Relaxed crystal structures

Mg3MoN4 (C2/m), relaxed in r2SCAN:
{"group": "C2/m", "cell": {"a": 11.5, "b": 6.273, "c": 5.332, "beta": 93.96}, "sites": [["Mg", "2a", 0, 0, 0], ["Mg", "2b", 0, 0.5, 0], ["Mg", "4e", 0.25, 0.25, 0], ["Mg", "4i", 0.3658, 0, 0.4289], ["Mo", "4i", 0.15, 0, 0.6094], ["N", "4i", 0.1789, 0, 0.2763], ["N", "4i", 0.3002, 0, 0.7683], ["N", "8j", 0.0819, 0.2398, 0.764]]}

Mg3MoN4 (C2/m), relaxed in r2SCAN:
{"group": "C2/m", "cell": {"a": 10.503, "b": 6.264, "c": 5.284, "beta": 106.22}, "sites": [["Mg", "2a", 0, 0, 0], ["Mg", "2b", 0, 0.5, 0], ["Mg", "4e", 0.25, 0.25, 0], ["Mg", "4h", 0, 0.2353, 0.5], ["Mo", "4i", 0.2803, 0, 0.5543], ["N", "4i", 0.1322, 0, 0.7301], ["N", "4i", 0.3589, 0, 0.2683], ["N", "8j", 0.1269, 0.267, 0.2553]]}

Mg3MoN4 (P-1), relaxed in r2SCAN:
{"group": "P-1", "cell": {"a": 5.316, "b": 8.597, "c": 4.489, "alpha": 89.58, "beta": 65.09, "gamma": 114.5}, "sites": [["Mo", "2i", 0.2606, 0.2008, 0.9347], ["Mg", "2i", 0.2403, 0.4386, 0.3913], ["Mg", "2i", 0.247, 0.6875, 0.8659], ["Mg", "2i", 0.2655, 0.9384, 0.367], ["N", "2i", 0.2501, 0.1897, 0.3458], ["N", "2i", 0.2409, 0.4169, 0.874], ["N", "2i", 0.713, 0.3025, 0.6419], ["N", "2i", 0.2249, 0.9451, 0.8857]]}

Mg3MoN4 (P-1), relaxed in r2SCAN:
{"group": "P-1", "cell": {"a": 5.312, "b": 6.18, "c": 5.268, "alpha": 90.77, "beta": 100.03, "gamma": 106.02}, "sites": [["Mo", "2i", 0.0199, 0.1721, 0.2509], ["Mg", "1h", 0.5, 0.5, 0.5], ["Mg", "1f", 0.5, 0, 0.5], ["Mg", "2i", 0.4984, 0.24, -0.0143], ["Mg", "2i", -0.0008, 0.6369, 0.2528], ["N", "2i", 0.2406, 0.1834, 0.5962], ["N", "2i", 0.7669, 0.2991, 0.3603], ["N", "2i", 0.2433, 0.4249, 0.1312], ["N", "2i", 0.7742, 0.059, 0.8922]]}

Mg3MoN4 (P21/m), relaxed in r2SCAN:
{"group": "P2_1/m", "cell": {"a": 4.611, "b": 7.011, "c": 6.055, "beta": 90.19}, "sites": [["Mg", "2e", 0.237, 0.25, 0.1649], ["Mg", "4f", 0.2371, 0.5067, 0.667], ["Mo", "2e", 0.688, 0.25, 0.8293], ["N", "2e", 0.2907, 0.25, 0.8267], ["N", "2e", 0.7582, 0.25, 0.1359], ["N", "4f", 0.2397, 0.5199, 0.3222]]}

Mg3MoN4 (C2), relaxed in r2SCAN:
{"group": "C2", "cell": {"a": 9.636, "b": 4.497, "c": 8.59, "beta": 117.34}, "sites": [["Mo", "4c", 0.1312, 0.065, 0.201], ["Mg", "4c", 0.1202, 0.5137, 0.4382], ["Mg", "4c", 0.1233, 0.0132, 0.6876], ["Mg", "4c", 0.1317, 0.5164, 0.9391], ["N", "4c", 0.1253, 0.4706, 0.1894], ["N", "4c", 0.1202, 1.0006, 0.417], ["N", "4c", 0.3567, 0.9993, 0.3023], ["N", "4c", 0.1118, 0.9936, 0.9453]]}

Mg3MoN4 (P-1), relaxed in PBEsol:
{"group": "P-1", "cell": {"a": 5.331, "b": 6.136, "c": 5.282, "alpha": 88.83, "beta": 109.42, "gamma": 89.33}, "sites": [["Mo", "2i", 0.0431, 0.1554, 0.2628], ["Mg", "2i", 0.0035, 0.6309, 0.2445], ["Mg", "2i", 0.4986, 0.8774, 0.2419], ["Mg", "2i", 0.5163, 0.38, 0.2541], ["N", "2i", 0.2377, 0.1258, 0.0205], ["N", "2i", 0.7793, 0.1098, 0.507], ["N", "2i", 0.2461, 0.3663, 0.4909], ["N", "2i", 0.7634, 0.3517, 0.0225]]}

Mg3MoN4 (P63mc), relaxed in r2SCAN:
{"group": "P6_3mc", "cell": {"a": 6.713, "c": 5.234}, "sites": [["Mg", "6c", 0.1686, 0.8314, 0], ["Mo", "2b", "1/3", "2/3", 0.492], ["N", "2b", "1/3", "2/3", 0.1416], ["N", "6c", 0.1793, 0.8207, 0.5977]]}
